Relaxed structures from a DFT study of Al on C's site at the antiphase boundary on (110) in SiC (F-43m)

They can include metastable forms and reference structures, such as a clean host or a free molecule. Learned potentials proposed many of the starting structures, and made any amorphous part.

A guest at one site (AlC175Si176, charge -1), relaxed in r2SCAN:
352
Lattice="6.1609 -8.7129 0 6.1609 8.7129 0 0 0 34.0665" pbc="T T T"
Si 7.701 -6.335 0.597
C 6.162 -5.243 0.642
Si 4.614 -1.966 0.647
Si 10.788 -1.966 0.647
C 3.078 -0.879 0.648
C 3.079 3.47 0.642
C 6.163 7.834 0.648
Si 4.624 -6.331 0.66
Si 1.54 -1.97 0.659
Si 7.701 -1.969 0.658
C 6.159 -0.88 0.661
C 9.243 -0.88 0.661
Si 4.618 2.382 0.66
Si 7.701 2.381 0.665
C 6.161 3.469 0.663
C 9.241 3.469 0.663
C 1.54 1.29 2.081
Si 6.162 -8.507 2.206
Si 3.081 -4.148 2.209
Si 6.146 -4.134 2.182
Si 9.256 -4.134 2.182
C 4.621 -3.065 2.155
C 7.701 -3.061 2.182
Si 3.079 0.205 2.206
Si 6.16 0.205 2.218
Si 9.242 0.205 2.218
C 4.619 1.295 2.196
C 7.701 1.295 2.199
C 10.783 1.295 2.196
Si 6.161 4.565 2.209
C 4.62 5.648 2.155
C 7.701 5.65 2.187
Si 7.701 -6.177 3.499
Si 4.619 -6.328 3.736
C 6.114 -5.179 3.725
Si 1.54 -1.976 3.731
Si 4.64 -2.006 3.703
Si 7.701 -1.984 3.729
Si 10.763 -2.006 3.703
C 3.124 -0.949 3.714
Si 4.623 2.384 3.736
Si 7.701 2.387 3.738
C 3.127 3.534 3.725
C 6.117 7.764 3.714
C 6.168 -0.896 3.764
C 9.234 -0.896 3.764
C 6.164 3.476 3.766
C 9.238 3.476 3.766
C 4.624 -3.069 5.247
C 4.617 5.644 5.247
Si 3.082 -4.145 5.328
Si 6.161 -4.15 5.336
Si 9.241 -4.15 5.336
C 7.701 -3.069 5.254
Si 6.194 0.209 5.325
Si 9.208 0.209 5.325
Al 1.54 1.232 5.255
C 4.712 1.299 5.254
C 7.701 1.293 5.254
C 10.69 1.299 5.254
Si 6.159 4.568 5.328
C 7.701 5.651 5.253
Si 3.337 0.011 5.361
Si 12.065 0.011 5.361
Si 4.628 -6.336 6.787
Si 1.54 -1.997 6.79
Si 4.671 -2.045 6.812
Si 7.701 -1.997 6.789
Si 10.731 -2.045 6.812
Si 4.613 2.377 6.787
Si 7.701 2.374 6.78
C 6.171 -0.899 6.915
C 9.231 -0.899 6.915
C 6.161 3.467 6.919
C 9.241 3.467 6.919
Si 7.701 -6.149 6.971
C 6.123 -5.169 6.994
C 3.141 -1.006 6.996
C 3.118 3.544 6.994
C 6.1 7.706 6.996
C 3.082 -0.21 8.409
C 6.162 -0.206 8.404
C 9.24 -0.206 8.404
C 6.158 4.155 8.41
C 9.245 4.155 8.41
C 6.159 8.502 8.409
C 6.151 -4.53 8.485
Si 1.54 0.913 8.528
Si 4.616 0.888 8.528
Si 7.701 0.889 8.528
Si 10.786 0.888 8.528
C 3.09 4.182 8.485
Si 7.701 5.246 8.533
Si 4.632 -3.469 8.572
Si 7.701 -3.448 8.574
Si 4.61 5.244 8.572
Si 6.168 -5.666 10.012
Si 3.073 -1.288 9.997
Si 6.156 -1.293 9.99
Si 9.246 -1.293 9.99
Si 3.073 3.047 10.012
Si 6.158 3.053 9.98
Si 9.244 3.053 9.98
Si 6.168 7.424 9.997
C 4.609 -2.363 10.08
C 7.701 -2.363 10.086
C 1.54 1.954 10.104
C 4.619 1.968 10.064
C 7.701 1.972 10.059
C 10.783 1.968 10.064
C 4.632 6.349 10.08
C 7.701 6.335 10.065
C 6.16 -0.198 11.547
C 9.243 -0.198 11.547
C 6.16 4.152 11.54
C 9.242 4.152 11.54
C 6.161 -4.557 11.557
Si 4.618 -3.469 11.578
Si 7.701 -3.47 11.584
C 3.079 -0.203 11.558
Si 1.54 0.881 11.598
Si 4.618 0.884 11.576
Si 7.701 0.886 11.572
Si 10.784 0.884 11.576
C 3.081 4.156 11.557
Si 4.623 5.244 11.578
Si 7.701 5.24 11.57
C 6.163 8.51 11.558
Si 6.162 -5.649 13.099
C 4.621 -2.383 13.117
C 7.701 -2.38 13.118
Si 3.081 -1.297 13.095
Si 6.161 -1.294 13.091
Si 9.242 -1.294 13.091
C 1.54 1.977 13.13
C 4.62 1.976 13.113
C 7.701 1.975 13.109
C 10.783 1.976 13.113
Si 3.079 3.063 13.099
Si 6.16 3.062 13.088
Si 9.242 3.062 13.088
C 4.62 6.33 13.117
C 7.701 6.327 13.112
Si 6.161 7.416 13.095
C 6.161 -4.558 14.644
Si 4.621 -3.47 14.643
Si 7.701 -3.469 14.644
C 3.08 -0.204 14.642
C 6.161 -0.202 14.638
C 9.242 -0.202 14.638
Si 1.54 0.886 14.649
Si 4.62 0.886 14.64
Si 7.701 0.887 14.638
Si 10.783 0.886 14.64
C 3.08 4.155 14.644
C 6.161 4.153 14.636
C 9.242 4.153 14.636
Si 4.62 5.242 14.643
Si 7.701 5.241 14.639
C 6.161 8.509 14.642
Si 6.162 -5.65 16.179
C 4.621 -2.381 16.181
C 7.701 -2.38 16.182
Si 3.08 -1.294 16.177
Si 6.161 -1.292 16.176
Si 9.242 -1.292 16.176
C 1.54 1.975 16.186
C 4.62 1.975 16.18
C 7.701 1.975 16.178
C 10.782 1.975 16.18
Si 3.08 3.063 16.179
Si 6.161 3.063 16.174
Si 9.242 3.063 16.174
C 4.621 6.332 16.181
C 7.701 6.33 16.179
Si 6.161 7.419 16.177
C 6.161 -4.559 17.723
Si 4.621 -3.47 17.712
Si 7.701 -3.469 17.712
C 3.08 -0.203 17.722
C 6.161 -0.202 17.721
C 9.242 -0.202 17.721
Si 1.54 0.886 17.715
Si 4.62 0.886 17.711
Si 7.701 0.887 17.71
Si 10.782 0.886 17.711
C 3.08 4.154 17.723
C 6.161 4.153 17.72
C 9.242 4.153 17.72
Si 4.621 5.243 17.712
Si 7.701 5.242 17.711
C 6.161 8.51 17.722
C 4.621 -2.382 19.246
C 7.701 -2.381 19.246
C 1.54 1.975 19.247
C 4.621 1.975 19.245
C 7.701 1.975 19.245
C 10.782 1.975 19.245
C 4.621 6.331 19.246
C 7.701 6.331 19.245
Si 6.161 -5.651 19.261
Si 3.081 -1.295 19.26
Si 6.161 -1.294 19.26
Si 9.242 -1.294 19.26
Si 3.08 3.062 19.261
Si 6.161 3.062 19.259
Si 9.242 3.062 19.259
Si 6.161 7.418 19.26
C 6.161 -4.557 20.812
Si 4.621 -3.471 20.775
Si 7.701 -3.471 20.775
C 3.08 -0.201 20.811
C 6.161 -0.201 20.811
C 9.242 -0.201 20.811
Si 1.54 0.885 20.775
Si 4.621 0.885 20.774
Si 7.701 0.886 20.774
Si 10.782 0.885 20.774
C 3.08 4.156 20.812
C 6.161 4.155 20.811
C 9.242 4.155 20.811
Si 4.621 5.242 20.775
Si 7.701 5.242 20.774
C 6.161 8.512 20.811
C 4.621 -2.379 22.286
C 7.701 -2.379 22.286
C 1.54 1.977 22.285
C 4.621 1.977 22.286
C 7.701 1.977 22.286
C 10.782 1.977 22.286
C 4.621 6.334 22.286
C 7.701 6.333 22.286
Si 6.161 -5.654 22.36
Si 3.08 -1.298 22.36
Si 6.161 -1.298 22.36
Si 9.242 -1.298 22.36
Si 3.08 3.059 22.36
Si 6.161 3.058 22.36
Si 9.242 3.058 22.36
Si 6.161 7.415 22.36
Si 4.621 -3.462 23.808
Si 7.701 -3.461 23.808
Si 1.54 0.895 23.807
Si 4.62 0.895 23.808
Si 7.701 0.895 23.809
Si 10.782 0.895 23.808
Si 4.621 5.251 23.808
Si 7.701 5.251 23.808
C 6.161 -4.555 23.936
C 3.08 -0.199 23.936
C 6.161 -0.199 23.937
C 9.242 -0.199 23.937
C 3.08 4.158 23.936
C 6.161 4.157 23.937
C 9.242 4.157 23.937
C 6.161 8.514 23.936
C 6.161 -5.243 25.419
C 3.081 -0.888 25.419
C 6.161 -0.887 25.421
C 9.241 -0.887 25.421
C 3.08 3.469 25.419
C 6.161 3.468 25.421
C 9.241 3.468 25.421
C 6.161 7.825 25.419
Si 7.701 -6.337 25.548
Si 4.621 -6.337 25.552
Si 1.54 -1.981 25.552
Si 4.621 -1.981 25.552
Si 7.701 -1.98 25.552
Si 10.782 -1.981 25.552
Si 4.62 2.376 25.552
Si 7.701 2.375 25.553
Si 6.161 -8.502 26.998
Si 3.081 -4.145 27.001
Si 6.161 -4.144 26.999
Si 9.242 -4.144 26.999
Si 3.08 0.211 26.998
Si 6.161 0.212 27.002
Si 9.242 0.212 27.002
Si 6.161 4.568 27.001
C 4.621 -3.063 27.071
C 7.701 -3.063 27.072
C 1.54 1.293 27.064
C 4.62 1.293 27.072
C 7.701 1.293 27.073
C 10.782 1.293 27.072
C 4.621 5.65 27.071
C 7.701 5.649 27.072
C 6.161 -5.241 28.543
C 3.08 -0.886 28.543
C 6.161 -0.885 28.547
C 9.242 -0.885 28.547
C 3.08 3.472 28.543
C 6.161 3.471 28.548
C 9.242 3.471 28.548
C 6.161 7.827 28.543
Si 4.621 -6.328 28.587
Si 7.701 -6.328 28.576
Si 1.54 -1.973 28.586
Si 4.62 -1.972 28.585
Si 7.701 -1.971 28.586
Si 10.782 -1.972 28.585
Si 4.62 2.385 28.587
Si 7.701 2.384 28.589
Si 6.162 -8.505 30.097
Si 3.081 -4.149 30.103
Si 6.16 -4.147 30.097
Si 9.242 -4.147 30.097
C 4.62 -3.061 30.11
C 7.701 -3.06 30.112
Si 3.079 0.208 30.097
Si 6.161 0.208 30.103
Si 9.242 0.208 30.103
C 1.54 1.296 30.095
C 4.62 1.295 30.114
C 7.701 1.296 30.116
C 10.782 1.296 30.114
Si 6.161 4.564 30.103
C 4.621 5.652 30.11
C 7.701 5.651 30.114
Si 7.701 -6.327 31.625
C 6.161 -5.238 31.63
Si 4.62 -1.973 31.647
Si 10.783 -1.973 31.647
C 3.081 -0.886 31.632
C 6.16 -0.883 31.64
C 9.242 -0.883 31.64
C 3.081 3.475 31.63
C 6.161 3.472 31.641
C 9.242 3.472 31.641
C 6.161 7.827 31.632
Si 4.622 -6.329 31.652
Si 1.54 -1.974 31.651
Si 7.701 -1.972 31.651
Si 4.62 2.384 31.652
Si 7.701 2.384 31.655
C 1.54 1.295 33.132
Si 6.165 -8.504 33.177
Si 3.081 -4.151 33.191
Si 6.159 -4.148 33.18
Si 9.243 -4.148 33.18
C 4.62 -3.06 33.176
C 7.701 -3.059 33.181
Si 3.077 0.208 33.177
Si 6.16 0.208 33.19
Si 9.243 0.208 33.19
C 4.62 1.295 33.182
C 7.701 1.295 33.186
C 10.783 1.295 33.182
Si 6.161 4.562 33.191
C 4.622 5.653 33.176
C 7.701 5.65 33.184

A guest at one site (AlC175Si176, charge -1), relaxed in r2SCAN:
352
Lattice="6.1609 -8.7129 0 6.1609 8.7129 0 0 0 34.0665" pbc="T T T"
Si 4.621 -6.324 0.646
Si 7.698 -6.324 0.646
C 6.16 -5.236 0.625
Si 1.539 -1.969 0.659
Si 4.619 -1.968 0.651
Si 7.701 -1.968 0.651
Si 10.78 -1.969 0.659
C 3.079 -0.879 0.654
C 6.16 -0.877 0.658
C 9.241 -0.879 0.654
Si 4.619 2.39 0.66
Si 7.701 2.389 0.66
C 3.079 3.478 0.658
C 6.16 3.477 0.662
C 9.241 3.478 0.658
C 6.16 7.832 0.657
Si 6.16 -8.496 2.204
Si 3.081 -4.145 2.21
Si 6.16 -4.149 2.166
Si 9.238 -4.145 2.21
C 4.622 -3.059 2.17
C 7.697 -3.059 2.17
Si 3.074 0.219 2.201
Si 6.16 0.218 2.208
Si 9.245 0.219 2.201
C 1.538 1.305 2.17
C 4.618 1.304 2.188
C 7.701 1.304 2.188
C 10.781 1.305 2.17
Si 6.16 4.567 2.214
C 4.62 5.654 2.187
C 7.7 5.654 2.187
Si 4.621 -6.326 3.714
Si 7.698 -6.326 3.714
C 6.159 -5.24 3.683
Si 1.537 -1.962 3.721
Si 4.609 -1.951 3.696
Si 7.71 -1.951 3.696
Si 10.781 -1.962 3.721
C 3.082 -0.883 3.728
C 6.159 -0.875 3.747
C 9.237 -0.883 3.728
Si 4.618 2.386 3.734
Si 7.701 2.387 3.734
C 6.159 7.835 3.747
C 3.079 3.477 3.762
C 6.159 3.475 3.764
C 9.24 3.477 3.762
Si 6.159 -4.06 5.173
C 4.587 -3.01 5.193
C 7.732 -3.011 5.193
C 1.573 1.237 5.172
C 10.746 1.237 5.172
C 4.623 1.291 5.246
C 7.696 1.291 5.246
C 4.626 5.665 5.235
C 7.692 5.665 5.235
Si 6.159 -8.491 5.308
Si 3.074 -4.125 5.315
Si 9.244 -4.125 5.315
Si 3.094 0.183 5.305
Si 6.159 0.205 5.319
Si 9.224 0.183 5.305
Si 6.159 4.574 5.322
Si 1.812 2.213 6.741
Si 10.506 2.213 6.741
Si 1.534 -1.981 6.773
Si 4.63 -2.01 6.774
Si 7.688 -2.011 6.774
Si 10.784 -1.981 6.773
Si 4.646 2.377 6.78
Si 7.672 2.377 6.78
C 3.089 -0.913 6.92
C 6.159 -0.901 6.902
C 9.229 -0.913 6.92
C 3.18 3.509 6.896
C 6.159 3.465 6.901
C 9.138 3.509 6.896
C 6.159 7.836 6.895
Al 6.159 -5.254 7.125
C 3.1 -0.263 8.436
C 9.217 -0.263 8.436
C 6.159 -0.217 8.399
C 6.159 4.145 8.394
C 3.082 4.158 8.396
C 9.235 4.158 8.396
C 6.158 8.542 8.373
Si 1.587 0.87 8.529
Si 4.612 0.869 8.527
Si 7.705 0.869 8.527
Si 10.73 0.87 8.529
Si 4.623 5.248 8.526
Si 7.694 5.248 8.526
Si 4.62 -3.449 8.597
Si 7.698 -3.449 8.597
C 6.159 -4.406 8.797
Si 3.077 -1.313 10.011
Si 6.159 -1.309 9.997
Si 9.24 -1.313 10.011
Si 3.077 3.05 9.973
Si 6.159 3.043 9.973
Si 9.24 3.05 9.973
Si 6.158 7.424 9.971
Si 6.159 -5.648 10.106
C 4.597 -2.363 10.114
C 7.72 -2.363 10.114
C 1.539 1.97 10.061
C 4.617 1.963 10.054
C 7.7 1.963 10.054
C 10.778 1.971 10.06
C 4.628 6.329 10.059
C 7.689 6.329 10.059
C 6.159 -0.203 11.548
C 3.079 4.148 11.539
C 6.159 4.142 11.535
C 9.238 4.148 11.539
C 6.158 8.511 11.538
Si 4.622 -3.48 11.601
Si 7.695 -3.48 11.601
C 3.071 -0.2 11.555
C 9.247 -0.2 11.555
Si 1.538 0.885 11.575
Si 4.616 0.88 11.572
Si 7.702 0.88 11.571
Si 10.779 0.885 11.575
Si 4.622 5.234 11.566
Si 7.695 5.235 11.566
C 6.159 -4.573 11.653
Si 6.159 -5.657 13.148
C 4.617 -2.382 13.129
C 7.701 -2.382 13.129
Si 3.077 -1.297 13.095
Si 6.159 -1.297 13.095
Si 9.24 -1.297 13.095
C 1.538 1.969 13.122
C 4.618 1.97 13.11
C 7.699 1.97 13.11
C 10.779 1.969 13.122
Si 3.077 3.057 13.088
Si 6.159 3.055 13.085
Si 9.24 3.057 13.088
C 4.619 6.325 13.107
C 7.698 6.325 13.107
Si 6.159 7.414 13.083
C 3.078 -0.208 14.644
C 6.159 -0.205 14.642
C 9.239 -0.208 14.644
Si 1.54 0.88 14.644
Si 4.618 0.883 14.639
Si 7.7 0.883 14.639
Si 10.778 0.88 14.644
C 3.078 4.15 14.638
C 6.159 4.149 14.634
C 9.24 4.15 14.638
Si 4.619 5.239 14.636
Si 7.699 5.239 14.636
C 6.159 8.504 14.637
C 6.159 -4.562 14.68
Si 4.619 -3.473 14.653
Si 7.698 -3.473 14.653
Si 6.159 -5.654 16.198
C 4.619 -2.383 16.19
C 7.7 -2.383 16.19
Si 3.079 -1.297 16.179
Si 6.159 -1.295 16.18
Si 9.239 -1.297 16.18
C 1.538 1.97 16.186
C 4.619 1.972 16.18
C 7.7 1.972 16.18
C 10.78 1.97 16.186
Si 3.078 3.06 16.176
Si 6.159 3.06 16.173
Si 9.24 3.06 16.176
C 4.619 6.327 16.179
C 7.699 6.327 16.179
Si 6.159 7.415 16.174
C 6.159 -4.562 17.738
Si 4.62 -3.473 17.718
Si 7.699 -3.473 17.718
C 3.079 -0.206 17.725
C 6.159 -0.204 17.725
C 9.24 -0.206 17.725
Si 1.539 0.883 17.715
Si 4.619 0.884 17.712
Si 7.7 0.884 17.712
Si 10.78 0.883 17.715
C 3.078 4.151 17.723
C 6.159 4.151 17.721
C 9.24 4.151 17.723
Si 4.619 5.24 17.71
Si 7.7 5.24 17.71
C 6.159 8.506 17.722
C 4.619 1.973 19.247
C 7.7 1.973 19.247
C 4.619 6.328 19.247
C 7.7 6.328 19.247
Si 6.16 -5.653 19.269
C 4.619 -2.383 19.252
C 7.7 -2.383 19.252
Si 3.079 -1.296 19.263
Si 6.16 -1.296 19.263
Si 9.24 -1.296 19.263
C 1.539 1.972 19.25
C 10.78 1.972 19.25
Si 3.079 3.06 19.261
Si 6.16 3.06 19.26
Si 9.24 3.06 19.261
Si 6.16 7.416 19.26
C 6.16 -4.559 20.82
Si 4.62 -3.472 20.779
Si 7.7 -3.472 20.779
C 3.079 -0.203 20.815
C 6.16 -0.202 20.815
C 9.24 -0.203 20.815
Si 1.539 0.883 20.777
Si 4.619 0.884 20.776
Si 7.7 0.884 20.776
Si 10.78 0.883 20.777
C 3.079 4.154 20.814
C 6.16 4.154 20.813
C 9.241 4.154 20.814
Si 4.619 5.24 20.775
Si 7.7 5.24 20.775
C 6.16 8.509 20.814
C 4.62 -2.38 22.29
C 7.7 -2.38 22.29
C 1.539 1.976 22.289
C 4.62 1.976 22.289
C 7.7 1.976 22.289
C 10.781 1.976 22.289
C 4.62 6.332 22.288
C 7.7 6.332 22.288
Si 6.16 -5.656 22.364
Si 3.08 -1.299 22.362
Si 6.16 -1.299 22.362
Si 9.24 -1.299 22.362
Si 3.079 3.057 22.362
Si 6.16 3.058 22.361
Si 9.241 3.057 22.362
Si 6.16 7.413 22.361
Si 4.62 -3.462 23.811
Si 7.7 -3.462 23.811
Si 1.539 0.894 23.81
Si 4.62 0.895 23.81
Si 7.701 0.894 23.81
Si 10.781 0.894 23.81
Si 4.62 5.25 23.81
Si 7.7 5.251 23.81
C 6.16 -4.556 23.941
C 3.08 -0.199 23.94
C 6.16 -0.199 23.94
C 9.241 -0.199 23.94
C 3.08 4.157 23.94
C 6.16 4.157 23.94
C 9.241 4.157 23.94
C 6.16 8.513 23.94
C 6.16 -5.244 25.423
C 3.08 -0.887 25.424
C 6.16 -0.887 25.424
C 9.241 -0.887 25.424
C 3.08 3.469 25.424
C 6.16 3.469 25.424
C 9.241 3.469 25.424
C 6.16 7.825 25.424
Si 4.62 -6.337 25.554
Si 7.7 -6.337 25.554
Si 1.54 -1.981 25.554
Si 4.62 -1.98 25.554
Si 7.701 -1.98 25.554
Si 10.781 -1.981 25.554
Si 4.62 2.376 25.554
Si 7.701 2.376 25.554
Si 6.16 -8.501 27.002
Si 3.08 -4.144 27.003
Si 6.161 -4.144 27.001
Si 9.241 -4.144 27.003
Si 3.08 0.212 27.002
Si 6.16 0.213 27.003
Si 9.241 0.212 27.002
Si 6.161 4.569 27.003
C 4.62 -3.062 27.074
C 7.701 -3.062 27.074
C 1.54 1.293 27.074
C 4.62 1.294 27.075
C 7.701 1.294 27.075
C 10.781 1.293 27.074
C 4.62 5.65 27.075
C 7.701 5.65 27.075
C 6.161 -5.24 28.545
C 3.08 -0.884 28.549
C 6.161 -0.883 28.549
C 9.241 -0.884 28.549
C 3.08 3.473 28.549
C 9.241 3.473 28.549
C 6.161 7.829 28.549
Si 4.62 -6.327 28.586
Si 7.701 -6.327 28.586
Si 1.54 -1.971 28.588
Si 4.62 -1.97 28.587
Si 7.701 -1.97 28.587
Si 10.781 -1.971 28.588
Si 4.62 2.386 28.589
Si 7.701 2.386 28.589
C 6.161 3.473 28.55
Si 6.16 -8.503 30.102
Si 3.08 -4.146 30.103
Si 6.161 -4.146 30.097
Si 9.241 -4.146 30.103
C 4.62 -3.058 30.113
C 7.701 -3.058 30.113
Si 3.08 0.21 30.102
Si 6.16 0.211 30.103
Si 9.241 0.21 30.102
C 1.54 1.297 30.113
C 4.62 1.298 30.117
C 7.701 1.298 30.117
C 10.781 1.297 30.113
Si 6.161 4.566 30.105
C 4.62 5.654 30.116
C 7.701 5.654 30.116
Si 4.621 -6.327 31.648
Si 7.7 -6.327 31.648
C 6.16 -5.237 31.629
Si 4.62 -1.969 31.648
Si 7.701 -1.969 31.648
C 3.08 -0.881 31.638
C 6.16 -0.879 31.64
C 9.241 -0.881 31.638
C 3.079 3.476 31.64
C 6.16 3.476 31.643
C 9.241 3.476 31.64
C 6.16 7.831 31.639
Si 1.54 -1.97 31.652
Si 10.781 -1.97 31.652
Si 4.62 2.387 31.654
Si 7.701 2.387 31.654
Si 6.16 -8.504 33.186
Si 3.08 -4.145 33.188
Si 6.16 -4.145 33.171
Si 9.24 -4.145 33.188
C 4.62 -3.056 33.175
C 7.7 -3.056 33.175
Si 3.079 0.21 33.185
Si 6.16 0.212 33.188
Si 9.241 0.21 33.185
C 1.54 1.297 33.175
C 4.62 1.3 33.184
C 7.701 1.299 33.184
C 10.781 1.297 33.175
Si 6.16 4.567 33.191
C 4.62 5.655 33.183
C 7.7 5.655 33.183
